Relaxed structures: amorphous SiO2/HfO2 with an oxide layer of 75% Cs and 25% Y

Each slab has the added oxide between SiO2 below and HfO2 above. Learned potentials melted, quenched and relaxed it. DFT then relaxed only its middle, for up to 12 steps.

A slab (Cs6Hf24O102Si24Y2), relaxed in r2SCAN:
158
Lattice="10.5 0 0 0 10.5 0 0 0 30" pbc="T T F"
O 7.074 5.351 5.195
O 8.519 3.264 5.266
O 4.987 6.878 5.355
O 9.658 9.838 5.386
O 0.181 1.954 5.534
O 0.359 4.674 5.546
O 5.812 2.971 5.633
O 2.232 6.563 5.625
O 10.15 7.222 5.557
O 7.643 7.976 5.635
O 3.707 4.437 5.669
Si 6.57 6.749 5.845
Si 7.146 3.866 5.863
Si 9.993 3.36 5.957
Si 3.713 6.039 6.017
Si 0.732 6.16 6.126
Si 9.18 8.419 6.062
Si 0.029 0.477 6.186
O 3.584 1.677 6.278
Si 4.358 3.107 6.367
O 1.559 10.446 6.394
Si 2.772 0.63 7.236
O 6.54 6.491 7.433
O 7.267 3.893 7.488
O 9.779 0.637 7.63
O 9.819 3.483 7.569
O 3.912 6.239 7.621
O 9.44 8.628 7.681
O 0.684 6.24 7.756
O 3.672 9.899 7.838
O 4.418 3.445 7.937
Si 8.556 4.02 8.443
Si 5.299 6.483 8.445
O 2.139 1.494 8.464
Si 9.726 9.904 8.707
O 8.817 5.601 8.766
O 5.27 8.012 9.036
Si 10.34 6.086 9.146
Si 4.399 9.39 9.233
Si 4.899 3.633 9.463
O 5.397 5.231 9.532
O 6.122 2.563 9.619
O 8.404 9.58 9.551
O 0.562 10.136 9.597
Si 1.355 1.064 9.83
O 5.291 0.102 9.931
O 8.546 3.354 9.897
O 0.372 4.767 10.042
O 0.224 2.123 10.234
O 10.403 7.338 10.201
O 3.165 8.947 10.152
Si 6.196 1.303 10.634
O 3.851 3.255 10.656
Si 9.964 3.444 10.696
O 2.408 1.104 11.039
O 7.643 0.738 11.136
Si 7.989 9.655 11.098
O 2.714 6.602 11.511
Si 2.879 8.191 11.56
O 6.693 8.81 11.563
Si 10.487 8.039 11.752
Si 3.059 2.36 11.869
O 9.296 9.158 11.929
O 5.793 1.995 12.036
O 1.411 8.794 12.011
Cs 7.135 5.547 12.133
O 9.826 3.864 12.202
Y 1.197 5.247 12.184
O 4.117 8.604 12.528
O 2.099 3.404 12.572
O 10.332 6.857 12.818
Si 5.697 8.791 12.919
O 3.704 1.56 13.157
Si 5.293 1.369 13.464
O 5.767 10.311 13.538
O 6.251 7.692 13.885
O 5.83 2.17 14.714
Cs 8.682 3.518 15.214
Cs 8.567 9.487 15.246
Cs 1.359 7.542 15.877
Cs 1.737 2.075 15.957
Cs 5.147 7.954 16.41
O 0.173 4.838 16.761
Y 5.496 1.95 16.879
O 3.838 0.317 16.961
O 0.329 9.89 16.974
O 6.799 0.05 17.133
O 6.883 3.673 17.505
O 3.912 3.652 17.55
Hf 0.099 5.113 18.609
O 1.91 6.288 18.667
O 8.782 6.253 18.679
O 8.775 8.931 18.676
Hf 0.112 10.124 18.808
Hf 3.594 10.394 18.804
O 8.893 0.938 18.933
O 1.787 1.045 18.868
O 5.388 5.869 18.932
O 5.371 1.14 18.972
Hf 3.458 4.84 18.951
Hf 7.303 4.83 18.983
Hf 7.18 10.185 19.007
O 2.164 8.979 19.121
O 5.005 8.915 19.178
O 9.215 3.788 19.34
O 1.541 3.85 19.368
Hf 8.841 7.604 20.277
Hf 1.947 2.239 20.422
Hf 8.758 2.213 20.427
O 6.944 3.461 20.42
Hf 5.494 7.365 20.384
Hf 1.708 7.474 20.363
Hf 5.356 2.285 20.54
O 3.803 3.544 20.455
O 0.054 8.749 20.459
O 7.108 8.662 20.523
O 0.102 6.215 20.778
O 3.575 6.54 20.835
O 3.589 0.945 20.864
O 7.111 0.946 20.89
O 0.116 1.379 20.902
O 7.175 6.174 20.857
O 1.856 2.186 22.541
O 5.361 2.183 22.54
O 8.859 2.186 22.544
O 1.856 7.437 22.542
O 5.361 7.433 22.538
O 8.862 7.434 22.538
O 1.86 4.907 22.737
O 5.359 4.906 22.73
O 8.86 4.906 22.739
O 1.858 10.158 22.739
O 5.36 10.155 22.733
O 8.859 10.157 22.734
Hf 0.108 0.773 23.026
Hf 3.61 0.77 23.023
Hf 7.11 0.772 23.024
Hf 0.11 6.022 23.026
Hf 3.61 6.021 23.022
Hf 7.11 6.02 23.02
Hf 1.859 3.434 24.126
Hf 5.359 3.435 24.123
Hf 8.859 3.435 24.13
Hf 1.858 8.685 24.127
Hf 5.36 8.683 24.123
Hf 8.858 8.684 24.124
O 0.109 2.14 24.501
O 3.609 2.138 24.495
O 7.11 2.14 24.5
O 3.61 4.58 24.549
O 0.107 7.39 24.5
O 3.611 7.387 24.496
O 7.11 7.389 24.493
O 3.61 9.829 24.55
O 0.11 4.583 24.553
O 7.106 4.583 24.55
O 0.106 9.832 24.551
O 7.108 9.831 24.551

A slab (Cs6Hf24O102Si24Y2), relaxed in r2SCAN:
158
Lattice="10.5 0 0 0 10.5 0 0 0 30" pbc="T T F"
O 1.726 0.815 5.188
O 8.563 4.352 5.242
O 8.873 7.211 5.322
O 9.904 9.843 5.309
O 4.494 1.259 5.387
O 7.326 1.817 5.512
O 9.898 2.016 5.546
O 2.766 3.223 5.569
O 5.592 3.574 5.793
Si 0.227 0.651 5.851
Si 2.967 1.622 5.88
Si 8.563 2.838 5.928
Si 8.208 5.837 5.898
O 6.58 5.995 5.851
Si 5.797 2.002 6.055
O 1.761 5.754 6.074
Si 9.53 8.482 6.137
Si 2.728 4.519 6.523
Si 5.654 4.928 6.659
O 0.451 7.987 6.691
O 4.114 5.325 6.785
Si 1.43 6.865 7.225
O 8.553 8.902 7.35
O 0.432 0.506 7.466
O 2.876 1.287 7.475
O 8.455 3.114 7.541
O 8.64 5.703 7.469
O 5.712 1.647 7.626
O 2.188 3.916 7.938
O 2.737 7.598 7.856
O 6.353 4.644 8.105
Si 7.969 4.474 8.315
Si 1.719 0.686 8.45
O 0.811 6.047 8.477
Si 8.082 9.222 8.848
O 6.681 10.021 8.768
Si 5.932 0.918 9.038
O 2.104 9.764 9.104
Si 1.603 4.804 9.15
Si 2.736 8.298 9.325
O 7.965 7.829 9.666
O 9.05 10.204 9.744
O 1.397 1.59 9.774
O 4.273 8.349 9.817
O 8.247 4.607 9.877
O 4.765 0.338 10.003
O 6.715 1.994 9.97
O 0.45 4.144 10.059
O 2.867 5.196 10.085
O 1.962 7.546 10.544
Si 4.874 9.412 10.86
Si 7.618 7.915 11.251
Si 1.298 1.476 11.403
Si 8.01 4.85 11.444
Si 2.642 6.232 11.358
O 6.301 8.829 11.38
Si 9.149 10.386 11.359
Si 6.815 2.031 11.588
Si 0.397 4.299 11.67
O 0.175 0.298 11.758
O 7.5 6.376 11.786
O 8.107 1.038 11.937
O 2.752 1.329 12.041
O 7.091 3.61 12.005
O 8.765 8.888 11.981
O 0.692 2.79 12.168
O 9.421 4.693 12.211
O 1.374 5.477 12.167
O 4.136 9.753 12.245
O 3.782 6.583 12.338
O 5.485 1.58 12.368
Si 4.076 0.785 12.881
Cs 1.555 8.479 13.621
Cs 4.787 4.748 14.334
O 3.944 0.84 14.423
Cs 8.371 2.926 14.95
Cs 7.606 9.428 15.519
Cs 1.851 1.9 16.328
O 7.493 5.377 16.318
O 1.182 8.556 16.313
Cs 3.986 8.789 16.552
O 1.347 5.261 16.743
Y 9.607 5.694 17.037
O 4.577 6.09 16.996
O 7.163 1.397 17.072
O 9.971 0.407 17.25
O 4.772 3.662 17.252
O 9.055 7.974 17.368
O 9.309 3.464 17.701
Hf 2.965 5.098 17.825
Hf 0.314 9.127 17.847
Hf 6.23 5.401 17.889
O 4.011 0.742 17.96
Hf 5.498 2.023 17.975
Hf 8.818 1.472 18.353
O 2.375 3.458 18.834
O 8.391 5.836 18.83
O 6.294 7.281 18.814
O 6.988 3.329 18.94
O 1.824 9.94 18.863
O 2.731 6.602 19.11
O 7.947 10.124 19.071
Hf 8.211 7.874 19.251
O 10.358 7.824 19.6
Hf 3.343 0.187 19.804
Hf 8.958 4.111 19.765
O 10.062 2.356 19.904
O 5.13 4.996 19.867
O 5.204 1.63 20.022
O 0.129 5.017 20.217
O 4.912 9.426 20.166
Hf 1.425 3.279 20.526
Y 4.618 7.135 20.524
Hf 1.326 6.781 20.59
Hf 6.659 10.359 20.667
Hf 6.021 3.425 20.762
O 2.497 1.583 21.018
O 7.513 1.638 21.095
O 7.633 4.665 21.145
O 2.657 8.236 21.125
O 7.586 8.562 21.084
O 2.433 5.01 21.186
O 1.135 3.249 22.747
O 1.133 6.75 22.748
O 1.132 10.249 22.748
O 6.385 3.249 22.753
O 6.382 6.752 22.753
O 6.381 10.25 22.754
O 3.663 3.25 22.947
O 3.661 6.75 22.947
O 3.66 10.25 22.948
O 8.912 3.251 22.95
O 8.91 6.753 22.951
O 8.909 10.251 22.951
Hf 2.549 1.5 23.231
Hf 7.798 1.501 23.239
Hf 2.55 4.998 23.232
Hf 7.8 5.001 23.237
Hf 2.548 8.5 23.232
Hf 7.796 8.501 23.24
Hf 5.135 3.249 24.337
Hf 10.387 3.25 24.335
Hf 5.133 6.749 24.337
Hf 10.386 6.75 24.334
Hf 5.132 10.249 24.338
Hf 10.385 10.25 24.335
O 1.181 1.501 24.703
O 6.429 1.499 24.71
O 1.181 4.998 24.702
O 6.43 4.999 24.707
O 1.181 8.501 24.705
O 6.428 8.5 24.712
O 3.988 1.501 24.76
O 9.24 1.501 24.763
O 3.989 5 24.761
O 9.242 5.003 24.762
O 3.988 8.5 24.759
O 9.241 8.502 24.764

A slab (Cs6Hf24O102Si24Y2), relaxed in r2SCAN:
158
Lattice="10.5 0 0 0 10.5 0 0 0 30" pbc="T T F"
O 9.453 1.031 5.236
O 2.692 1.472 5.248
O 0.976 9.902 5.228
O 9.105 8.671 5.434
O 3.424 9.337 5.421
O 3.265 4.152 5.47
O 4.354 6.725 5.494
O 8.498 3.562 5.617
Si 9.963 10.041 5.747
Si 2.359 10.477 5.843
O 0.69 3.065 5.866
O 5.934 4.643 5.905
Si 9.647 2.476 6.03
Si 2.338 2.895 5.998
O 8.193 6.123 5.961
Si 4.397 5.188 6.109
Si 4.208 8.184 6.241
Si 7.524 4.675 6.345
O 5.645 8.907 6.519
Si 8.807 7.499 6.567
O 10.143 7.243 7.431
O 9.979 10.101 7.369
O 2.252 0.192 7.475
O 9.347 2.107 7.594
O 2.799 2.696 7.555
O 3.351 7.867 7.594
O 7.481 0.161 7.721
O 3.961 5.355 7.677
O 7.769 8.031 7.674
Si 6.704 9.219 7.704
O 7.533 4.379 7.932
Si 9.003 0.622 8.151
Si 2.952 1.328 8.419
Si 3.072 6.487 8.429
O 1.5 6.109 8.562
O 4.458 0.77 8.683
Si 0.242 7.068 8.889
O 5.86 9.034 9.064
Si 7.35 3.828 9.454
O 0.443 8.572 9.485
O 7.516 2.237 9.634
O 8.941 0.23 9.713
O 2.242 1.767 9.811
Si 5.08 10.23 9.826
O 5.821 4.109 9.887
O 9.886 6.256 9.946
O 3.54 6.945 9.948
O 3.262 4.146 10.408
O 0.563 3.835 10.454
O 8.403 4.408 10.501
Si 7.765 0.975 10.596
Si 2 3.122 10.724
O 3.975 9.479 10.748
O 6.266 0.345 10.765
Si 9.907 4.936 10.949
Si 0.515 9.114 11.007
Si 4.759 4.185 11.094
Si 3.338 8.01 11.16
O 0.613 0.21 11.374
Cs 7.379 7.32 11.445
O 1.796 8.298 11.576
O 8.487 0.981 12.039
O 5.237 5.48 11.951
O 9.678 8.958 11.974
O 4.695 3.015 12.238
O 2.138 2.725 12.305
O 9.935 5.381 12.436
Si 9.837 0.096 12.485
O 3.944 7.495 12.561
Si 3.39 3.279 13.253
O 3.156 4.918 13.312
Si 4.37 6.045 13.259
O 10.183 0.314 13.974
Cs 2.733 10.326 13.951
Cs 10.497 3.331 14.379
O 3.493 2.551 14.639
Cs 0.526 7.32 14.58
O 5.029 6.216 14.664
Cs 7.961 0.953 15.886
O 2.859 8.123 16.038
O 2.11 4.283 16.41
Cs 7.727 7.104 16.417
Y 3.766 6.149 16.713
O 2.575 0.718 16.77
Hf 3.242 2.726 16.781
O 5.284 0.311 17.011
O 10.352 2.478 17.061
O 10.419 9.113 17.147
O 4.743 3.925 17.255
Hf 3.695 9.479 17.271
O 10.314 5.942 17.465
O 4.973 7.842 17.462
Hf 0.491 4.065 18.03
Y 0.626 0.563 18.06
Hf 0.557 7.662 18.325
O 2.285 6.212 18.5
O 7.211 2.333 18.593
O 2.08 2.718 18.565
O 2.095 9.206 18.621
O 6.28 5.866 18.685
O 7.201 9.349 18.719
Hf 6.04 0.622 18.871
Hf 5.87 3.963 19.125
Hf 5.881 7.716 19.332
O 4.59 9.714 19.332
O 4.677 2.028 19.415
O 9.825 3.595 19.555
O 9.533 0.63 19.72
O 9.787 8.122 19.698
O 4.224 4.397 20.175
Hf 8.468 2.407 20.306
Hf 3.007 2.586 20.383
Hf 2.877 5.906 20.408
O 4.252 7.452 20.425
Hf 8.469 9.407 20.359
Hf 2.988 9.234 20.458
O 2.197 0.67 20.72
O 7.091 0.644 20.777
O 7.037 3.837 20.761
O 1.754 7.653 20.841
O 1.798 4.197 20.86
O 7.112 7.9 20.876
O 3.068 2.418 22.5
O 8.319 2.418 22.501
O 3.068 5.912 22.498
O 8.317 5.914 22.503
O 3.066 9.417 22.495
O 8.316 9.416 22.5
O 0.54 2.421 22.696
O 5.79 2.413 22.689
O 0.538 5.916 22.694
O 5.79 5.91 22.694
O 0.538 9.417 22.696
O 5.788 9.412 22.692
Hf 1.654 0.668 22.982
Hf 6.905 0.664 22.982
Hf 1.658 4.169 22.984
Hf 6.908 4.162 22.983
Hf 1.653 7.666 22.979
Hf 6.904 7.662 22.983
Hf 4.322 2.412 24.083
Hf 9.571 2.417 24.087
Hf 4.319 5.91 24.083
Hf 9.57 5.915 24.087
Hf 4.317 9.411 24.081
Hf 9.567 9.415 24.086
O 0.216 0.668 24.507
O 3.024 0.663 24.455
O 5.466 0.662 24.505
O 8.274 0.666 24.458
O 0.219 4.168 24.512
O 3.027 4.166 24.459
O 5.469 4.159 24.508
O 8.276 4.166 24.459
O 0.215 7.665 24.508
O 3.023 7.667 24.451
O 5.464 7.66 24.507
O 8.272 7.669 24.458

A slab (Cs6Hf24O102Si24Y2), relaxed in r2SCAN:
158
Lattice="10.5 0 0 0 10.5 0 0 0 30" pbc="T T F"
O 9.097 1.572 5.083
O 8.231 4.339 5.171
O 7.171 6.848 5.173
O 8.261 9.441 5.228
O 0.413 10.182 5.472
Si 9.341 0.075 5.734
O 5.529 4.785 5.843
O 3.192 10.084 5.824
Si 8.939 3.014 5.874
Si 7.1 5.345 5.853
Si 7.196 8.347 5.86
O 5.653 8.899 5.878
O 5.599 0.946 6.057
O 2.897 3.779 6.296
O 10.487 3.394 6.385
Si 4.717 10.113 6.444
Si 1.708 10.411 6.455
O 1.726 1.472 6.894
O 7.702 2.66 6.898
Si 4.393 4.19 6.901
Si 1.526 3.075 6.959
Si 6.295 1.896 7.195
O 9.164 0.213 7.351
O 7.541 5.536 7.413
O 7.702 8.119 7.39
O 5.116 2.912 7.597
O 1.435 9.415 7.712
O 4.138 5.215 8.134
O 4.487 10.1 8.053
O 6.744 0.899 8.387
Si 7.386 6.855 8.356
O 1.603 3.578 8.492
Si 8.28 0.438 8.672
O 5.848 6.997 8.855
O 1.566 7.179 9.115
Si 1.547 8.801 9.166
Si 4.898 5.791 9.472
O 7.971 9.613 9.575
Si 4.166 10.157 9.597
O 8.974 1.489 9.688
O 8.335 6.822 9.676
O 3.727 1.167 9.816
O 2.926 9.191 9.914
Si 1.861 3.69 10.07
O 0.358 9.239 10.184
O 5.904 4.859 10.344
O 3.727 6.384 10.446
O 3.447 3.586 10.531
Si 2.106 6.512 10.503
O 5.37 9.665 10.527
O 1.327 5.099 10.65
O 1.502 2.276 10.823
Si 6.943 9.705 10.827
Si 3.148 2.031 11.041
Si 8.412 1.75 11.202
O 7.837 3.245 11.219
Si 8.222 7.109 11.285
O 7.234 0.636 11.556
Si 6.794 4.426 11.669
O 1.676 7.514 11.734
O 7.185 8.33 11.652
Si 0.422 8.588 11.681
O 9.621 7.648 11.912
O 7.701 5.769 12.016
O 9.543 1.46 12.287
O 3.696 1.464 12.395
O 0.644 9.783 12.759
O 5.994 3.91 12.944
Si 10.47 0.739 13.392
Cs 4.463 8.118 13.435
O 1.112 1.855 13.734
Y 4.92 2.222 13.895
O 9.809 0.173 14.714
O 3.283 2.975 15.043
O 5.109 0.51 15.166
Si 1.788 2.279 15.168
Y 0.922 9.37 15.638
O 1.977 0.819 15.917
O 5.478 7.106 15.899
O 2.956 8.817 16.006
O 1.066 3.338 16.109
Cs 6.836 4.636 16.268
O 2.536 5.979 16.537
Hf 3.858 0.211 16.637
Cs 7.452 9.492 16.615
Hf 2.847 4.149 17.148
Hf 4.114 7.239 17.152
O 10.237 8.837 17.203
Cs 10.2 5.747 17.436
O 4.157 1.977 17.632
O 4.535 5.069 17.78
O 4.616 9.322 17.819
Cs 9.982 2.111 18.297
O 1.802 4.017 18.787
O 1.519 0.043 19.02
O 5.211 7.212 19.087
Hf 0.212 9.128 19.125
O 6.457 0.336 19.208
O 6.444 3.622 19.175
O 1.189 7.391 19.182
Hf 5.218 2.002 19.451
O 8.993 4.508 19.728
Hf 5.106 5.231 19.806
Hf 5.087 9.175 19.849
O 8.981 9.799 19.758
O 4.054 0.53 20.205
O 4.038 3.412 20.285
Cs 8.632 7.07 20.64
O 3.401 5.741 20.69
Hf 7.762 3.632 20.848
Hf 2.146 3.915 20.787
O 3.42 8.738 20.823
Hf 2.267 0.175 20.905
Hf 7.684 0.343 20.896
O 8.828 1.931 20.881
Hf 2.085 7.2 20.932
O 1.454 2.026 21.249
O 6.265 1.948 21.325
O 6.392 5.302 21.311
O 0.911 9.053 21.297
O 6.397 9.149 21.333
O 0.972 5.495 21.41
O 2.279 0.247 23.023
O 7.531 0.255 23.029
O 7.531 3.745 23.029
O 2.281 3.751 23.024
O 2.281 7.249 23.028
O 7.53 7.249 23.028
O 10.252 0.249 23.218
O 5.003 0.251 23.218
O 5.003 3.748 23.222
O 10.254 3.751 23.22
O 5.004 7.249 23.223
O 10.252 7.25 23.222
Hf 0.868 2 23.504
Hf 6.121 1.999 23.515
Hf 0.869 5.5 23.51
Hf 6.118 5.498 23.512
Hf 0.868 9 23.508
Hf 6.118 9.001 23.51
Hf 3.531 0.248 24.608
Hf 8.784 0.249 24.613
Hf 3.531 3.747 24.61
Hf 8.784 3.748 24.613
Hf 3.532 7.248 24.611
Hf 8.783 7.249 24.612
O 2.237 2 24.978
O 4.679 1.997 25.037
O 7.488 2.002 24.992
O 9.932 1.998 25.033
O 2.237 5.5 24.985
O 4.679 5.498 25.036
O 7.488 5.501 24.985
O 9.93 5.499 25.036
O 2.238 9.003 24.983
O 4.678 8.999 25.034
O 7.488 9.003 24.983
O 9.93 8.999 25.036

A slab (Cs6Hf24O102Si24Y2), relaxed in r2SCAN:
158
Lattice="10.5 0 0 0 10.5 0 0 0 30" pbc="T T F"
O 8.393 4.509 5.097
O 8.244 7.063 5.087
O 7.973 9.884 5.171
O 0.347 5.81 5.308
O 7.394 2.097 5.439
O 5.726 4.216 5.572
O 3.001 4.612 5.601
Si 9.213 5.822 5.623
O 9.852 1.128 5.775
Si 8.248 0.815 5.948
Si 7.237 3.66 5.876
Si 8.273 8.459 5.928
O 0.649 3.451 6.019
Si 1.443 4.853 6.111
O 4.195 2.248 6.208
Si 4.308 3.884 6.295
O 9.821 8.393 6.365
Si 0.405 1.994 6.655
O 1.873 1.411 6.906
O 1.326 9.439 7.175
Si 3.43 1.327 7.296
O 9.158 5.789 7.25
O 7.431 8.527 7.344
O 3.8 10.243 7.4
O 7.784 0.582 7.501
O 7.485 3.846 7.488
O 1.698 5.361 7.642
Si 0.031 8.687 7.768
O 4.382 4.26 7.899
O 3.086 7.684 7.962
Si 2.68 9.255 8.023
O 10.147 2.132 8.051
Si 8.338 4.94 8.346
Si 7.905 9.722 8.382
Si 1.965 6.646 8.581
O 0.535 7.417 8.638
O 9.495 9.501 8.712
O 3.798 1.893 8.768
Si 4.283 3.352 9.237
O 9.501 4.266 9.317
O 7.38 5.707 9.401
Si 9.787 2.673 9.519
O 2.387 9.481 9.607
O 7.023 10.15 9.686
O 8.332 2.056 9.794
O 5.694 3.068 9.956
O 2.465 6.384 10.064
O 3.394 4.107 10.343
Si 7.72 0.827 10.605
O 0.305 2.37 10.763
O 5.159 6.081 10.764
Si 6.756 5.769 10.919
Si 3.584 5.619 10.98
O 8.945 0.027 11.203
Si 2.264 9.469 11.249
O 2.258 0.61 11.5
Si 5.967 2.997 11.552
O 0.669 9.018 11.641
O 6.8 1.58 11.722
O 7.661 6.861 11.7
O 6.866 4.347 11.777
Cs 0.108 5.796 11.752
Si 1.14 1.639 12.018
O 3.314 8.666 12.102
Si 9.9 9.829 12.268
O 4.685 2.872 12.518
O 3.156 5.8 12.479
O 1.906 2.821 12.829
O 0.088 0.711 12.944
O 8.87 8.874 13.108
Si 7.916 7.411 13.286
Cs 5.407 10.309 13.389
Si 3.403 2.857 13.614
O 6.415 7.654 13.826
Y 4.19 7.191 13.862
O 8.869 6.476 14.13
O 3.486 1.529 14.494
O 3.519 4.156 14.542
O 3.327 8.653 15.117
Cs 0.429 4.753 15.319
Cs 0.181 8.952 15.564
Cs 8.174 1.508 15.936
O 4.333 6.341 16.02
Y 3.779 0.873 16.545
Hf 4.101 4.325 16.512
O 5.536 2.969 16.596
O 5.741 10.382 16.553
Cs 7.211 6.523 16.962
O 1.538 6.902 17.007
Hf 3.302 7.913 16.984
O 2.586 3.195 17.134
O 2.325 9.834 17.415
O 0.269 1.428 17.816
O 10.386 4.805 18.341
O 4.9 4.723 18.368
O 4.622 8.745 18.417
Hf 6.151 10.145 18.48
O 4.603 1.269 18.581
O 7.229 1.348 18.6
Hf 6.057 2.934 18.67
Hf 1.106 3.104 18.655
O 7.67 8.848 18.724
O 0.178 8.441 18.788
O 3.22 6.832 18.882
Hf 1.022 10.4 18.901
Hf 1.147 6.506 19.009
O 7.571 4.145 19.104
O 2.167 4.669 19.577
O 2.047 1.692 19.685
Hf 9.204 4.559 20.089
Hf 4.008 5.129 20.117
Hf 9.009 8.427 20.112
O 9.841 6.498 20.304
Hf 3.758 8.311 20.28
O 2.506 9.935 20.323
Hf 3.797 1.12 20.377
O 9.98 10.326 20.35
O 4.949 3.115 20.48
O 0.047 3.175 20.472
O 5.082 6.756 20.698
O 5.164 10.097 20.672
O 1.948 7.246 20.927
O 7.527 7.779 21.594
O 9.788 8.527 22.033
O 9.151 4.497 22.112
O 4.035 4.931 22.225
O 6.666 1.55 22.334
O 6.563 4.997 22.344
O 4.103 8.401 22.349
Hf 10.46 10.461 22.299
O 4.053 1.552 22.385
O 9.373 1.654 22.363
O 1.281 5.024 22.568
Hf 0.612 7.02 22.551
Hf 5.543 3.278 22.721
Hf 0.211 3.222 22.828
Hf 5.649 6.811 22.751
O 1.353 1.365 22.892
O 1.375 8.969 23.098
Hf 5.45 10.491 23.064
Hf 8.224 8.233 23.422
O 6.248 8.76 23.553
Hf 8.135 4.925 23.746
O 9.528 6.657 23.758
Hf 8.003 1.611 23.899
Hf 2.829 5.027 23.87
O 8.963 10.133 23.861
Hf 2.928 1.748 24.032
Hf 3.069 8.374 24.008
O 6.897 3.364 24.229
O 7.098 6.599 24.248
O 4.176 3.348 24.261
O 4.254 6.639 24.27
O 1.799 6.783 24.312
O 9.372 3.281 24.38
O 1.698 3.357 24.433
O 3.63 10.329 24.456
O 6.387 0.668 24.639

A slab (Cs6Hf24O102Si24Y2), relaxed in r2SCAN:
158
Lattice="10.5 0 0 0 10.5 0 0 0 30" pbc="T T F"
O 4.413 2.258 5.141
O 3.94 5.146 5.191
O 2.058 3.404 5.33
O 4.41 7.723 5.445
O 5.436 10.142 5.532
O 2.868 0.084 5.602
O 1.858 6.798 5.6
O 9.622 7.086 5.649
Si 3.628 3.621 5.675
O 0.536 1.276 5.838
O 7.02 7.79 5.807
Si 4.308 0.776 5.89
Si 3.434 6.524 5.927
O 0.703 9.109 6.019
Si 5.616 8.594 6.096
O 10.113 3.799 6.17
Si 0.883 2.815 6.259
O 7.891 5.193 6.28
Si 0.564 7.515 6.277
Si 1.424 10.497 6.338
Si 8.194 6.815 6.401
Si 8.693 3.921 6.944
O 8.135 2.381 6.992
O 3.928 3.719 7.264
O 4.317 1.161 7.481
O 3.536 6.479 7.537
O 5.439 8.671 7.713
O 1.507 2.741 7.775
O 0.491 7.145 7.873
O 1.609 0.13 7.96
O 6.822 0.281 8.009
O 8.406 7.182 7.981
Si 4.563 2.6 8.218
Si 7.302 1.797 8.276
O 6.127 2.892 8.316
O 8.848 4.271 8.504
Si 1.221 1.483 8.762
O 10.125 1.428 8.94
Si 9.74 7.282 8.92
Si 6.03 9.64 8.863
Si 3.437 6.183 9.118
O 2.599 4.828 9.504
O 5.002 6.095 9.643
O 9.911 8.734 9.614
O 4.099 2.753 9.743
O 7.834 1.713 9.828
O 7.14 8.896 9.791
O 2.66 7.422 9.859
O 4.9 10.171 9.885
Si 8.782 4.653 10.059
O 9.602 6.093 10.078
O 1.74 2.12 10.174
Si 9.37 1.755 10.325
Si 2.758 3.421 10.35
O 7.243 4.828 10.6
O 9.488 3.344 10.845
Si 5.953 5.811 10.932
Si 10.032 9.304 11.129
O 9.858 0.468 11.259
Si 2.44 7.9 11.4
Si 7.18 8.605 11.386
Si 4.695 10.15 11.537
O 6.67 7.093 11.599
O 0.976 8.697 11.649
O 3.61 8.918 11.817
O 2.735 3.887 11.886
O 8.724 8.737 11.932
O 4.944 5.237 12.06
O 6.168 9.612 12.127
O 4.271 0.974 12.22
O 2.561 6.555 12.321
Si 3.404 5.169 12.7
Cs 6.032 2.847 13.303
Cs 2.13 0.255 14.049
O 3.42 4.879 14.231
Cs 0.277 5.064 14.742
O 2.002 2.572 15.546
Hf 3.365 3.834 16.21
Cs 7.083 1.342 16.301
O 5.35 3.99 16.255
Cs 3.639 7.803 16.266
Cs 8.074 7.849 16.426
O 9.459 3.506 16.643
Y 0.457 1.757 16.918
O 2.232 5.272 16.853
O 1.969 10.431 16.968
O 9.465 0.006 17.104
O 5.857 9.329 17.218
O 3.557 3.406 18.263
Y 5.737 4.432 18.416
O 7.508 3.061 18.493
Hf 9.2 4.259 18.459
O 0.683 3.406 18.57
O 7.634 5.76 18.563
O 0.255 5.913 18.715
O 4.058 0.84 18.77
O 4.031 5.967 18.752
O 0.516 0.958 18.945
Hf 2.159 4.886 18.895
Hf 2.265 10.235 18.861
O 7.437 0.361 19.015
Hf 5.553 9.921 19.005
Hf 9.406 10.113 19.041
O 3.632 8.776 19.23
O 0.756 8.941 19.445
O 8.852 8.216 19.545
O 5.977 8.275 20.091
O 5.66 3.195 20.247
Hf 0.237 7.187 20.231
Hf 7.413 2.005 20.261
Hf 3.949 2.188 20.296
O 9.237 3.246 20.283
Hf 7.473 6.888 20.27
Hf 4.175 7.162 20.297
Hf 0.563 2.327 20.406
O 2.294 3.488 20.546
O 2.162 6.326 20.592
O 5.663 0.741 20.825
O 9.255 0.738 20.798
O 2.257 0.833 20.764
O 5.744 5.881 20.802
O 9.203 5.998 20.879
O 0.465 1.941 22.436
O 3.967 1.939 22.434
O 7.467 1.939 22.434
O 0.466 7.192 22.444
O 3.965 7.19 22.438
O 7.471 7.189 22.441
O 0.468 4.666 22.636
O 3.967 4.665 22.634
O 7.47 4.664 22.634
O 0.468 9.914 22.633
O 3.969 9.913 22.631
O 7.472 9.912 22.633
Hf 2.219 0.528 22.919
Hf 5.721 0.527 22.918
Hf 9.22 0.528 22.92
Hf 2.218 5.78 22.927
Hf 5.719 5.778 22.925
Hf 9.218 5.78 22.928
Hf 0.467 3.192 24.022
Hf 3.967 3.19 24.02
Hf 7.468 3.19 24.02
Hf 0.468 8.445 24.026
Hf 3.969 8.443 24.022
Hf 7.47 8.442 24.024
O 2.22 1.897 24.39
O 5.718 1.898 24.388
O 9.215 1.896 24.393
O 2.217 4.338 24.449
O 5.718 4.338 24.448
O 9.218 4.337 24.45
O 2.224 7.149 24.398
O 5.716 7.15 24.393
O 9.216 7.147 24.402
O 2.218 9.591 24.446
O 5.72 9.59 24.445
O 9.221 9.589 24.449
